Relaxed structures: amorphous SiO2/HfO2 with an oxide layer of 75% Li and 25% Ag

Each slab has the added oxide between SiO2 below and HfO2 above. Learned potentials melted, quenched and relaxed it. DFT then relaxed only its middle, for up to 12 steps.

A slab (Ag2Hf24Li6O100Si24), relaxed in r2SCAN:
156
Lattice="10.5 0 0 0 10.5 0 0 0 28" pbc="T T F"
O 8.064 9.692 5.299
O 6.904 7.275 5.54
O 8.141 2.042 5.74
O 1.685 6.778 5.81
O 9.667 7.594 5.815
O 1.143 9.414 5.804
O 4.306 6.373 5.937
Si 8.178 8.204 6.004
O 1.596 1.596 6.118
O 2.412 4.269 6.178
Si 8.206 0.493 6.294
Si 0.683 7.931 6.338
O 10.346 3.455 6.493
Si 2.838 5.842 6.464
Si 5.647 7.048 6.593
Si 0.858 0.258 6.686
O 9.749 0.4 6.808
Si 1.409 3.101 6.751
Si 8.802 3.103 6.817
O 8.108 4.556 6.992
O 5.395 8.51 7.322
O 6.993 0.261 7.389
O 7.948 8.412 7.625
O 6.148 6.028 7.741
O 0.767 7.976 7.968
O 2.857 6.079 8.058
Si 6.639 9.309 8.057
O 8.52 2.298 8.214
O 1.36 10.481 8.209
O 1.627 2.932 8.338
Si 7.375 5.182 8.309
Si 0.899 9.18 9.059
O 6.852 3.969 9.243
O 8.285 6.124 9.273
Si 7.718 2.63 9.577
Si 3.316 5.715 9.599
O 6.456 9.338 9.622
O 9.9 9.502 9.662
O 3.261 4.13 9.835
Si 2.176 2.952 9.852
O 6.698 1.475 10.039
O 4.842 6.081 10.055
O 3.032 1.645 10.338
O 1.897 9.096 10.317
Si 6.569 0.02 10.717
O 8.806 2.817 10.736
O 0.911 3.293 10.809
O 2.383 6.387 10.757
Si 8.439 6.332 10.88
Si 9.325 9.335 11.172
O 9.56 5.254 11.335
O 9.015 7.761 11.351
O 5.089 10.435 11.39
Si 9.966 3.666 11.473
O 7.958 10.179 11.511
Si 3.846 1.004 11.604
Si 5.37 5.985 11.594
O 6.969 6.237 11.607
Si 1.646 9.473 11.891
O 0.067 9.818 12.124
Si 2.709 6.73 12.337
O 2.677 0.143 12.366
O 4.622 2.126 12.427
O 5.027 4.619 12.373
O 4.379 7.056 12.398
O 1.99 8.14 12.707
O 10.004 3.416 13.037
Si 5.405 3.295 13.252
O 2.186 5.691 13.413
O 6.991 3.31 13.489
Li 4.797 8.641 13.613
Li 0.379 5.101 13.711
Hf 8.714 3.306 14.639
Li 3.21 4.652 14.625
O 4.579 3.218 14.667
O 6.311 9.05 14.675
O 9.55 5.101 15.041
O 3.56 8.578 15.02
O 9.816 1.825 15.202
Li 2.417 7.026 15.182
O 6.799 1.266 15.307
Li 7.335 7.479 15.495
Si 7.179 10.172 15.476
O 8.687 9.642 15.733
Ag 1.983 9.949 15.651
O 3.532 5.821 15.989
Hf 5.086 2.114 16.291
O 4.113 0.407 16.582
Hf 4.704 8.795 16.572
O 8.738 3.528 16.832
O 0.756 7.079 16.82
O 0.829 3.707 16.923
O 6.178 3.76 16.915
O 8.63 7.077 16.867
O 0.431 0.031 17.035
O 5.901 7.038 16.953
O 6.461 9.956 16.96
Hf 10.203 1.952 17.124
Hf 9.874 5.359 17.056
Hf 9.945 8.733 17.155
O 3.703 3.2 17.439
Hf 4.692 5.208 17.363
O 3.389 8.33 17.957
O 8.608 1.593 18.385
Hf 7.431 3.532 18.483
Hf 2.051 3.714 18.523
Hf 1.974 7.1 18.529
Hf 7.288 7.098 18.507
O 8.512 5.29 18.611
O 8.582 8.94 18.598
Hf 7.308 0.034 18.672
O 3.251 5.447 18.741
Li 1.135 0.014 18.821
Ag 3.698 0.373 18.784
O 6.069 1.78 18.925
O 0.963 1.964 18.926
O 0.709 5.339 18.921
O 6.06 5.333 19.026
O 0.695 8.655 18.974
O 6.064 8.794 19.108
O 1.976 0.065 20.657
O 7.226 0.071 20.665
O 1.976 3.572 20.658
O 7.232 3.569 20.666
O 1.981 7.068 20.658
O 7.232 7.062 20.663
O 9.946 0.068 20.85
O 4.7 0.071 20.86
O 4.702 3.568 20.852
O 9.953 3.572 20.862
O 4.705 7.068 20.86
O 9.953 7.072 20.855
Hf 0.562 1.818 21.138
Hf 5.817 1.82 21.149
Hf 0.567 5.322 21.143
Hf 5.819 5.317 21.146
Hf 0.566 8.822 21.14
Hf 5.815 8.819 21.146
Hf 3.226 0.068 22.245
Hf 8.48 0.068 22.247
Hf 3.229 3.568 22.242
Hf 3.229 7.067 22.246
Hf 8.482 7.069 22.248
Hf 8.48 3.569 22.253
O 1.93 1.818 22.611
O 7.183 1.823 22.625
O 1.931 5.324 22.621
O 7.183 5.318 22.624
O 1.933 8.82 22.615
O 7.186 8.818 22.616
O 4.371 1.823 22.67
O 9.625 1.814 22.666
O 4.373 5.314 22.665
O 9.627 5.324 22.671
O 4.374 8.818 22.671
O 9.627 8.821 22.668

A slab (Ag2Hf24Li6O100Si24), relaxed in r2SCAN:
156
Lattice="10.5 0 0 0 10.5 0 0 0 28" pbc="T T F"
O 3.106 8.949 5.386
O 0.48 10.253 5.415
O 5.95 8.423 5.538
O 4.925 0.256 5.867
O 8.492 9.428 5.974
O 8.967 1.576 6.116
Si 4.584 9.181 6.064
Si 1.683 9.349 6.109
O 7.892 6.78 6.212
Si 9.61 0.079 6.294
Si 7.364 8.308 6.382
O 0.907 7.991 6.503
O 6.48 2.259 6.63
O 8.209 4.13 6.806
O 10.202 5.732 6.925
Si 8.014 2.541 7.038
Si 5.309 1.259 7.071
Si 8.597 5.654 7.156
O 3.987 2.076 7.439
O 2.145 10.183 7.421
Si 0.682 6.831 7.581
O 4.511 8.769 7.658
O 10.131 0.107 7.851
O 2.105 6.207 7.953
O 7.072 8.589 7.965
O 5.833 0.377 8.334
Si 1.116 0.447 8.414
O 1.533 2.036 8.399
O 8.243 2.182 8.61
Si 3.064 2.583 8.638
Si 5.747 9.278 8.604
O 3.358 4.165 8.705
O 8.265 6.064 8.706
O 0.012 7.313 8.986
Si 2.675 5.5 9.273
Si 9.038 7.137 9.627
O 3.79 6.514 9.873
O 1.356 10.422 9.88
O 3.573 1.946 10.069
O 5.416 8.787 10.088
Si 8.356 1.936 10.226
O 1.474 5.156 10.31
O 9.904 1.579 10.562
O 8.328 7.895 10.733
O 7.499 0.699 10.933
Si 4.315 7.729 10.858
O 7.907 3.29 11
Si 0.658 0.718 11.103
Li 4.29 10.285 11.121
O 3.248 8.771 11.366
Si 3.194 2.254 11.654
O 1.674 1.711 11.829
Si 1.223 5.457 11.906
O 0.257 9.914 11.948
O 3.46 3.761 12.04
O 10.407 6.486 12.001
O 5.209 6.965 11.979
Li 7.114 7.392 12.137
Li 1.682 8.244 12.144
O 4.12 1.222 12.487
O 2.487 6.252 12.492
Si 7.337 0.496 12.571
Si 7.491 3.503 12.591
O 0.75 4.121 12.682
O 6.183 4.388 12.747
Hf 4.406 5.335 12.904
O 5.978 10.237 13.047
O 7.314 1.988 13.183
O 8.543 10.152 13.258
O 8.74 4.118 13.39
Si 10.118 9.826 13.427
Si 9.716 6.868 13.498
O 8.168 7.079 13.624
Si 4.702 0.489 13.858
O 10.476 8.292 13.857
Si 10.245 4.172 13.973
O 0.49 0.209 14.384
O 10.42 5.744 14.494
O 3.634 10.038 14.571
Ag 3.257 7.899 14.728
O 4.149 5.735 14.761
O 5.118 1.437 15.091
O 0.067 3.094 15.075
Li 7.699 7.998 15.262
Ag 7.215 0.893 15.848
Li 0.312 8.726 15.775
Hf 0.685 1.411 15.975
O 2.511 2.173 16.3
O 1.648 7.512 16.409
O 9.365 0.612 16.481
O 9.147 8.11 16.512
O 5.875 6.984 16.605
Hf 3.909 0.508 16.68
O 2.281 4.83 16.669
O 5.787 4.362 16.819
O 9.145 5.292 16.783
Hf 4.195 5.66 16.79
O 5.559 9.769 16.776
O 2.016 10.182 16.901
Hf 0.506 5.864 17.116
Hf 7.36 5.715 17.358
O 0.514 2.016 18.01
O 7.37 2.101 18.022
O 3.801 7.271 18.013
O 4.154 1.923 18.125
Hf 2.264 3.355 18.063
Hf 2.088 8.486 18.136
Hf 5.545 8.413 18.154
Hf 9.04 1.151 18.34
Hf 9.152 8.338 18.43
Hf 5.747 3.12 18.472
Li 1.6 0.638 18.634
O 0.428 7.278 18.57
O 7.37 7.369 18.582
O 3.963 4.466 18.677
O 0.752 4.591 18.672
O 3.835 9.683 18.716
O 7.85 9.965 18.735
O 0.251 9.836 18.792
O 7.237 4.556 18.887
O 2.183 0.888 20.41
O 5.684 0.888 20.413
O 9.184 0.889 20.413
O 2.185 6.14 20.419
O 5.684 6.136 20.416
O 9.188 6.14 20.416
O 2.188 3.613 20.608
O 5.687 3.609 20.61
O 9.188 3.613 20.613
O 2.188 8.861 20.611
O 5.688 8.859 20.608
O 9.186 8.861 20.61
Hf 0.437 4.728 20.9
Hf 3.938 4.726 20.898
Hf 7.437 4.725 20.898
Hf 0.436 9.976 20.894
Hf 3.938 9.974 20.893
Hf 7.438 9.976 20.896
Hf 2.187 2.138 21.995
Hf 5.686 2.137 21.999
Hf 9.187 2.138 21.999
Hf 2.186 7.39 22.003
Hf 5.686 7.388 22
Hf 9.186 7.389 22
O 0.436 0.843 22.366
O 3.936 0.842 22.364
O 7.437 0.842 22.37
O 0.439 3.283 22.423
O 3.937 3.284 22.423
O 7.435 3.283 22.425
O 0.436 6.094 22.374
O 3.938 6.093 22.372
O 7.437 6.093 22.369
O 0.436 8.537 22.423
O 3.938 8.535 22.424
O 7.435 8.534 22.424

A slab (Ag2Hf24Li6O100Si24), relaxed in r2SCAN:
156
Lattice="10.5 0 0 0 10.5 0 0 0 28" pbc="T T F"
O 5.563 3.87 5.381
O 8.309 4.967 5.395
O 2.836 3.386 5.615
O 0.028 6.51 5.655
O 0.514 9.245 5.771
O 0.252 3.848 5.879
O 1.137 1.319 6.073
Si 7.028 4.199 6.083
Si 9.777 5.136 6.117
O 6.629 0.207 6.276
O 9.182 0.542 6.295
O 7.637 2.713 6.291
Si 4.324 3.213 6.257
O 4.456 1.588 6.386
Si 1.472 2.885 6.352
O 4.326 9.26 6.435
Si 0.607 7.782 6.485
Si 0.201 0.11 6.606
Si 5.103 0.162 6.827
Si 7.81 1.194 6.791
O 2.194 7.564 6.803
O 6.644 5.121 7.378
Si 3.623 8.075 7.374
O 4.559 6.758 7.587
O 4.365 4.037 7.68
O 9.522 5.233 7.704
O 10.154 7.907 7.808
O 1.792 2.909 7.943
Si 5.218 5.362 8.146
O 0.399 10.289 8.227
O 5.194 0.178 8.435
O 7.838 1.337 8.393
Li 7.693 8.453 8.718
O 3.38 8.829 8.799
Si 10.381 8.952 9.04
Si 8.841 5.259 9.181
O 10.277 2.644 9.413
O 7.78 6.552 9.381
Si 8.674 2.283 9.535
Si 1.385 3.056 9.507
O 8.09 3.834 9.504
O 5.883 8.253 9.52
Si 4.728 9.495 9.463
O 5.412 5.555 9.697
O 8.947 9.399 9.76
O 2.01 4.525 10.009
O 10.024 5.65 10.178
Si 6.364 6.78 10.17
O 0.63 8.124 10.203
O 2.083 2.03 10.534
O 8.397 1.299 10.771
O 4.548 10.124 10.911
Si 0.027 6.89 11.165
Si 8.516 10.227 11.232
Si 2.406 5.121 11.508
O 7.014 9.643 11.58
O 6.345 6.681 11.745
O 3.795 5.956 11.791
O 1.315 6.234 11.911
Si 2.504 2.238 12.13
O 4.112 2.07 12.205
O 9.397 7.123 12.218
Si 5.506 9.743 12.187
O 9.511 10.119 12.436
O 2.284 3.846 12.489
Si 4.948 6.749 12.643
O 9.313 3.138 12.693
O 4.797 8.386 12.729
Li 10.206 1.476 12.81
O 6.599 2.685 12.795
Li 9.366 5.134 12.753
O 1.61 1.318 13.038
Si 5.251 1.996 13.35
O 5.544 0.321 13.409
Si 7.979 3.207 13.549
Li 9.377 8.407 13.596
Ag 1.47 9.817 13.675
O 7.824 4.828 13.836
O 5.207 6.182 14.09
O 0.889 8.024 14.649
Ag 1.996 5.916 14.674
O 7.636 8.206 14.746
O 4.756 2.567 14.752
Li 6.765 9.931 14.76
O 7.983 2.414 14.971
Hf 7.078 6.254 14.974
O 8.748 6.461 16.261
O 2.825 4.592 16.424
O 6.394 4.701 16.4
Hf 1.204 8.419 16.519
Hf 4.501 3.421 16.564
O 6.099 7.23 16.636
O 2.979 7.256 16.59
O 2.816 9.752 16.607
O 6.278 9.766 16.604
O 9.768 9.367 16.655
Hf 7.923 3.194 16.814
O 9.727 4.026 16.808
Hf 7.998 8.318 16.894
Hf 4.498 8.459 17.141
Li 0.996 3.303 17.192
O 6.047 2.287 17.373
O 3.467 2.063 17.468
O 0.818 1.479 17.711
O 0.765 6.859 17.713
O 8.326 1.508 17.829
Hf 9.668 5.601 18.038
Hf 2.566 0.536 18.143
Hf 2.682 5.762 18.076
Hf 9.861 0.253 18.165
Hf 6.423 0.533 18.157
Hf 6.24 5.864 18.228
O 4.525 4.533 18.484
O 7.973 7.01 18.492
O 7.865 4.42 18.614
O 4.498 7.111 18.592
O 1.038 9.556 18.629
O 7.974 9.656 18.617
O 4.545 9.953 18.591
O 1.063 4.554 18.671
O 2.743 0.37 20.264
O 6.248 0.368 20.263
O 9.746 0.371 20.264
O 2.752 5.62 20.277
O 6.251 5.619 20.277
O 9.753 5.625 20.283
O 2.747 3.094 20.468
O 6.25 3.093 20.466
O 9.749 3.097 20.472
O 2.751 8.341 20.461
O 6.249 8.338 20.462
O 9.75 8.343 20.47
Hf 1.001 9.459 20.745
Hf 4.5 9.457 20.744
Hf 7.998 9.456 20.747
Hf 1 4.211 20.765
Hf 4.499 4.208 20.757
Hf 7.999 4.211 20.762
Hf 2.746 1.618 21.852
Hf 6.247 1.618 21.85
Hf 9.746 1.619 21.853
Hf 2.753 6.874 21.859
Hf 6.25 6.872 21.86
Hf 9.752 6.875 21.866
O 0.995 0.324 22.221
O 4.498 0.325 22.215
O 7.996 0.324 22.22
O 1.007 5.578 22.241
O 4.503 5.577 22.232
O 8 5.577 22.238
O 0.997 2.765 22.286
O 4.497 2.766 22.281
O 7.996 2.766 22.285
O 1.004 8.021 22.279
O 4.501 8.022 22.28
O 7.998 8.02 22.281

A slab (Ag2Hf24Li6O100Si24), relaxed in r2SCAN:
156
Lattice="10.5 0 0 0 10.5 0 0 0 28" pbc="T T F"
O 8.124 0.929 5.397
O 7.974 6.078 5.541
O 9.106 3.44 5.597
O 7.489 8.835 5.614
O 5.513 0.102 5.71
O 0.269 1.223 5.669
Si 9.298 1.867 6.035
Si 7.098 10.354 6.058
O 2.879 0.58 6.209
O 4.642 2.486 6.301
Si 8.251 4.642 6.319
O 5.643 7.14 6.334
Si 7.268 7.373 6.294
O 6.774 4.021 6.519
O 1.047 9.253 6.473
Si 1.318 0.357 6.589
Si 4.408 0.924 6.593
O 4.247 4.987 6.556
O 2.831 7.26 6.653
Si 5.257 3.793 6.988
Si 4.265 6.544 6.976
Si 1.547 7.996 7.38
O 7.22 0.104 7.67
O 9.171 1.807 7.655
O 9.016 5.047 7.708
O 0.276 7.023 7.662
O 8.074 7.434 7.728
O 1.049 0.831 8.126
O 4.71 0.629 8.183
Si 9.333 6.546 8.282
O 5.75 8.758 8.487
O 5.366 3.629 8.6
O 4.401 6.579 8.598
Si 6.03 10.327 8.724
Si 10.263 1.562 8.807
O 2.059 8.61 8.787
O 2.837 3.448 9.16
O 0.228 3.031 9.368
Si 5.18 7.641 9.48
Si 4.323 3.343 9.812
O 9.429 6.536 9.88
O 9.746 0.693 10.07
Si 1.554 3.462 10.168
O 6.312 0.005 10.3
O 6.307 6.849 10.303
Si 2.612 8.774 10.278
O 4.288 1.856 10.506
O 4.171 8.415 10.458
O 1.482 4.906 10.884
O 2.492 10.284 10.873
O 4.501 4.415 11.034
O 1.84 7.582 10.993
O 9.983 8.789 11.068
O 1.841 2.323 11.299
Si 9.525 7.264 11.318
Si 3.041 1.235 11.37
Si 9.688 10.348 11.465
Si 1.572 6.227 11.806
Si 6.627 10.05 11.841
Si 6.595 7.04 11.879
O 8.187 10.247 12.025
O 8.167 7.03 12.128
O 6.133 8.547 12.247
O 0.049 6.516 12.334
Si 5.022 4.437 12.59
O 0.041 0.391 12.696
O 5.953 5.797 12.707
O 5.728 2.992 12.817
O 3.575 1.21 12.911
O 6.005 0.446 12.995
O 2.484 6.34 13.076
Si 5.077 1.652 13.516
O 3.979 4.513 13.804
Li 1.099 7.879 13.801
Ag 2.471 3.102 14.415
Hf 10.417 0.509 14.73
O 1.236 9.417 14.823
O 8.752 1.684 15.017
Hf 3.087 5.987 15.01
Ag 6.697 6.802 15.014
Li 2.777 0.231 15.064
O 5.04 1.611 15.086
O 1.288 1.668 15.307
O 4.532 7.3 15.27
O 8.659 7.597 15.325
Li 6.893 0.817 15.361
Li 9.97 6.172 15.365
O 1.309 6.848 15.367
Hf 8.435 2.974 16.531
O 3.119 4.638 16.484
O 9.763 4.616 16.526
O 6.753 4.192 16.595
Hf 1.31 8.463 16.666
O 3.145 9.687 16.698
O 10.025 9.878 16.66
Li 5.337 2.599 16.753
O 6.507 9.211 16.892
O 7.125 1.526 17.146
Hf 4.636 8.221 17.093
Hf 8.489 8.296 17.117
Li 0.988 3.011 17.333
O 2.782 7.238 17.521
O 10.336 7.358 17.621
O 9.707 2.135 17.759
O 5.112 6.567 18.051
O 7.982 6.655 18.133
O 4.745 1.363 18.179
O 1.563 1.515 18.319
Hf 6.553 5.164 18.305
Hf 3.206 5.389 18.306
Hf 9.895 5.488 18.304
Hf 6.416 0.201 18.359
Hf 3.097 0.346 18.416
Hf 10.298 0.43 18.432
O 1.283 4.623 18.721
O 1.335 9.463 18.753
O 8.375 9.761 18.794
O 4.789 4.189 18.873
O 8.334 4.193 18.865
O 4.76 9.366 18.867
O 3.067 0.181 20.489
O 6.567 0.181 20.491
O 10.067 0.174 20.492
O 3.067 5.432 20.494
O 6.566 5.433 20.496
O 10.07 5.424 20.496
O 3.068 2.906 20.69
O 6.571 2.907 20.684
O 10.069 2.898 20.687
O 10.067 8.148 20.677
O 3.068 8.154 20.691
O 6.566 8.155 20.69
Hf 1.317 4.019 20.979
Hf 4.819 4.023 20.975
Hf 8.321 4.021 20.978
Hf 1.316 9.268 20.971
Hf 4.817 9.271 20.977
Hf 8.318 9.27 20.972
Hf 3.066 1.433 22.075
Hf 6.568 1.437 22.073
Hf 10.067 1.43 22.077
Hf 3.067 6.683 22.08
Hf 6.567 6.686 22.081
Hf 10.067 6.685 22.076
O 1.316 0.138 22.443
O 4.814 0.143 22.446
O 8.316 0.14 22.444
O 4.816 5.392 22.449
O 8.318 5.392 22.449
O 1.315 2.58 22.507
O 4.82 2.583 22.499
O 8.318 2.582 22.504
O 1.32 5.391 22.45
O 1.312 7.833 22.502
O 4.818 7.834 22.508
O 8.321 7.835 22.5

A slab (Ag2Hf24Li6O100Si24), relaxed in r2SCAN:
156
Lattice="10.5 0 0 0 10.5 0 0 0 28" pbc="T T F"
O 4.651 5.591 5.449
O 7.371 4.934 5.477
O 1.428 1.684 5.724
O 9.384 2.866 5.718
O 2.756 3.813 5.685
O 6.246 7.569 5.663
O 9.777 0.232 5.988
Si 6.162 5.963 5.966
O 4.251 1.66 6.151
Si 10.389 1.69 6.292
O 6.855 2.518 6.328
Si 8.045 3.649 6.305
Si 3.29 5.213 6.267
O 2.093 6.323 6.28
O 6.211 10.37 6.289
Si 2.782 2.344 6.373
O 8.3 8.687 6.437
O 0.492 8.458 6.627
Si 6.706 8.83 6.609
Si 5.757 1.38 6.764
Si 9.676 9.382 6.872
Si 1.117 7.121 7.318
O 6.214 5.723 7.571
O 8.59 4.231 7.745
O 3.717 4.89 7.797
O 10.267 6.33 7.804
O 10.495 1.789 7.924
O 2.528 2.356 7.991
O 6.161 8.542 8.106
O 5.701 1.542 8.377
O 9.468 9.701 8.443
O 0.676 4.146 8.609
Si 9.78 4.975 8.57
Si 5.046 5.304 8.603
O 2.06 7.514 8.589
Si 1.121 2.605 8.765
O 5.649 3.984 9.346
O 4.831 6.64 9.523
Si 6.051 7.752 9.492
O 7.326 6.816 9.761
Si 5.206 2.234 9.86
Si 9.898 9.374 9.954
Li 7.434 3.899 10.082
O 9.229 5.231 10.072
Si 2.138 8.186 10.062
O 1.013 9.396 10.208
O 1.327 2.28 10.333
O 3.5 8.975 10.263
O 4.621 0.771 10.47
O 9.545 7.876 10.472
O 3.845 3.084 10.619
O 6.026 8.91 10.591
O 6.656 2.223 10.738
Si 8.586 6.612 10.721
O 9.253 0.042 10.853
Si 4.707 9.777 10.986
O 1.895 7.042 11.148
Si 2.405 2.976 11.443
O 1.85 4.501 11.801
Ag 4.748 4.837 11.846
Li 1.452 0.573 11.905
O 8.185 6.314 12.223
Si 6.94 2.332 12.341
O 7.566 3.841 12.409
Si 1.904 6.025 12.436
Si 9.104 0.051 12.478
O 4.702 9.593 12.575
O 2.384 2.001 12.673
O 8.035 1.218 12.864
O 8.941 9.043 13.017
O 0.01 0.406 13.233
O 5.596 2.166 13.159
Si 7.442 5.268 13.26
O 3.243 6.198 13.29
O 0.63 6.58 13.323
O 2.224 9.424 13.341
O 5.92 5.7 13.537
Hf 0.372 8.634 13.618
Si 3.776 9.496 13.88
Li 2.141 1.129 14.262
O 8.315 5.19 14.586
O 3.952 0.403 14.72
Li 9.437 1.048 14.868
Li 10.012 5.847 14.889
Hf 5.059 2.369 15.045
O 3.988 4.007 15.03
Hf 4.309 5.967 15.039
O 4.2 8.404 15
O 6.695 3.259 15.518
O 0.258 8.765 15.457
O 2.768 6.199 16.333
O 5.993 5.955 16.439
O 5.727 0.952 16.525
Hf 7.646 4.709 16.541
O 9.781 0.674 16.605
O 2.361 0.782 16.658
Ag 1.528 4.428 16.724
O 9.521 5.513 16.706
Hf 4.22 9.956 16.737
Hf 0.853 9.819 17.118
O 2.706 8.839 17.458
O 5.55 8.78 17.519
Li 7.329 9.657 17.54
O 7.861 3.023 17.818
O 0.752 2.871 17.944
O 4.303 2.958 17.882
O 7.977 8.002 17.885
O 0.441 8.169 18.131
Hf 9.502 1.798 18.218
Hf 6.048 1.925 18.244
Hf 9.491 6.794 18.246
Hf 2.4 6.965 18.189
Hf 6.117 7.035 18.208
Hf 2.582 1.972 18.268
O 7.645 5.6 18.644
O 4.23 0.513 18.675
O 7.704 0.614 18.718
O 4.236 6.213 18.718
O 0.715 0.475 18.788
O 0.847 5.757 18.771
O 2.494 1.713 20.362
O 5.989 1.712 20.356
O 9.498 1.715 20.354
O 2.495 6.962 20.359
O 5.992 6.963 20.359
O 9.495 6.965 20.356
O 5.99 4.441 20.548
O 9.492 4.443 20.549
O 2.493 4.44 20.552
O 2.495 9.688 20.55
O 5.991 9.691 20.554
O 9.494 9.695 20.55
Hf 0.746 0.311 20.843
Hf 4.242 0.309 20.848
Hf 7.742 0.308 20.841
Hf 0.742 5.559 20.842
Hf 4.241 5.56 20.844
Hf 7.741 5.56 20.842
Hf 2.492 2.975 21.944
Hf 5.99 2.974 21.938
Hf 9.492 2.973 21.937
Hf 2.493 8.224 21.942
Hf 5.992 8.223 21.943
Hf 9.493 8.226 21.939
O 0.743 1.685 22.314
O 4.243 1.686 22.316
O 7.743 1.685 22.307
O 0.743 6.936 22.31
O 4.242 6.935 22.314
O 7.744 6.935 22.311
O 0.74 4.126 22.368
O 4.242 4.127 22.37
O 7.739 4.124 22.363
O 0.743 9.378 22.368
O 4.241 9.376 22.374
O 7.743 9.376 22.367

A slab (Ag2Hf24Li6O100Si24), relaxed in r2SCAN:
156
Lattice="10.5 0 0 0 10.5 0 0 0 28" pbc="T T F"
O 0.847 8.879 5.302
O 0.932 1.259 5.518
O 0.265 6.257 5.629
O 2.784 7.264 5.645
Si 1.23 7.497 6.072
O 1.045 3.868 6.223
Si 0.783 10.255 6.153
O 8.918 4.305 6.291
O 5.348 8.243 6.255
O 4.71 5.647 6.382
Si 10.377 4.962 6.536
Si 4.135 7.156 6.501
Si 1.398 2.364 6.647
O 9.794 10.191 6.75
O 8.168 1.87 6.873
O 2.973 2.084 6.949
O 4.761 0.127 7.039
O 6.418 3.913 7.069
Si 7.937 3.423 7.246
O 2.071 10.156 7.172
Si 5.804 9.42 7.323
O 7.31 9.97 7.254
Si 8.584 0.428 7.497
Si 3.33 0.616 7.578
Si 5.347 4.935 7.698
O 1.03 7.616 7.702
O 0.608 2.029 8.028
O 10.328 5.417 8.098
O 3.703 7.353 8.06
O 4.253 4.157 8.607
O 5.888 6.121 8.72
O 8.192 3.64 8.82
O 5.713 8.797 8.826
Si 0.256 6.779 8.867
O 9.165 0.664 9.018
Si 4.938 7.411 9.117
O 3.46 0.611 9.185
Si 0.001 1.497 9.429
O 9.509 7.438 9.669
O 1.286 6.27 9.983
O 10.246 2.899 10.288
Si 8.835 3.733 10.287
Si 4.124 3.947 10.255
O 0.781 0.557 10.453
Si 3.993 0.991 10.612
O 5.607 1.256 10.63
O 4.618 7.696 10.668
O 3.358 2.545 10.789
O 3.435 5.27 10.802
O 9.03 5.186 10.92
O 5.559 3.834 11.034
O 7.873 2.814 11.2
Si 9.034 6.843 11.157
Si 2.122 6.092 11.336
Si 6.339 2.464 11.461
O 3.631 10.172 11.534
O 7.656 7.278 11.783
Si 3.785 8.538 11.77
Li 1.16 3.245 11.895
O 2.451 7.618 11.857
O 10.242 7.231 12.197
Hf 10.479 0.408 12.322
O 1.538 5.075 12.456
O 8.532 0.534 12.58
Li 7.155 5.764 12.839
O 6.249 2.011 13.018
O 0.746 1.907 13.085
O 4.511 8.469 13.229
Li 7.417 8.662 13.197
O 0.539 9.414 13.465
Si 7.475 1.018 13.743
Si 0.032 7.887 13.684
O 3.897 5.912 13.911
Ag 4.362 2.474 14.253
Si 4.708 7.224 14.308
O 6.777 10.203 14.277
O 8.264 5.013 14.36
O 6.31 6.993 14.378
Hf 2.041 5.246 14.466
O 1.169 7.086 14.487
O 9.102 7.857 14.487
Li 5.023 10.039 14.55
O 8.168 2.07 14.73
Li 1.385 1.776 14.788
O 2.458 3.314 15.02
O 3.726 0.525 15.444
Hf 7.941 6.59 15.454
Li 2.779 9.342 15.62
Hf 8.98 3.571 15.717
O 0.309 4.683 15.664
O 4.194 7.872 15.712
O 0.065 2.275 16.151
O 2.675 5.462 16.51
O 5.768 2.3 16.764
O 8.123 5.099 16.925
O 5.439 5.211 16.919
O 0.116 8.916 16.939
Hf 1.704 3.595 16.99
Ag 0.223 6.435 16.967
Hf 3.734 0.932 17.342
Si 5.168 3.677 17.392
Hf 3.917 6.775 17.401
O 8.435 2.683 17.542
O 7.739 7.488 17.467
O 3.049 9.558 17.533
O 1.852 1.573 17.591
O 3.661 3.269 17.707
Hf 10.19 1.715 18.032
O 8.223 0.211 18.117
Hf 9.04 8.876 18.176
Hf 6.921 1.647 18.436
Hf 7.023 5.735 18.48
Hf 1.5 8.832 18.472
O 0.352 3.529 18.613
O 2.452 7.125 18.564
O 5.306 0.474 18.675
O 6.079 3.74 18.798
O 5.461 6.953 18.763
O 10.324 7.436 18.899
O 0.13 10.418 18.907
O 3.797 1.914 20.429
O 9.044 1.912 20.425
O 3.792 5.406 20.431
O 9.041 5.406 20.432
O 3.795 8.905 20.432
O 9.044 8.903 20.431
O 1.07 1.909 20.625
O 6.321 1.907 20.621
O 1.067 5.408 20.634
O 6.319 5.406 20.628
O 1.07 8.905 20.628
O 6.32 8.906 20.625
Hf 5.208 0.158 20.915
Hf 10.458 0.157 20.912
Hf 5.204 3.657 20.913
Hf 10.455 3.657 20.918
Hf 5.205 7.155 20.915
Hf 10.455 7.157 20.921
Hf 2.542 1.908 22.013
Hf 7.792 1.908 22.009
Hf 2.541 5.406 22.017
Hf 7.79 5.406 22.016
Hf 2.541 8.905 22.016
Hf 7.79 8.905 22.014
O 1.395 0.158 22.439
O 3.835 0.159 22.384
O 6.645 0.159 22.439
O 9.084 0.16 22.379
O 1.392 3.655 22.445
O 3.833 3.657 22.387
O 6.642 3.656 22.439
O 9.084 3.656 22.389
O 1.392 7.159 22.448
O 3.832 7.156 22.386
O 6.642 7.157 22.441
O 9.082 7.157 22.391
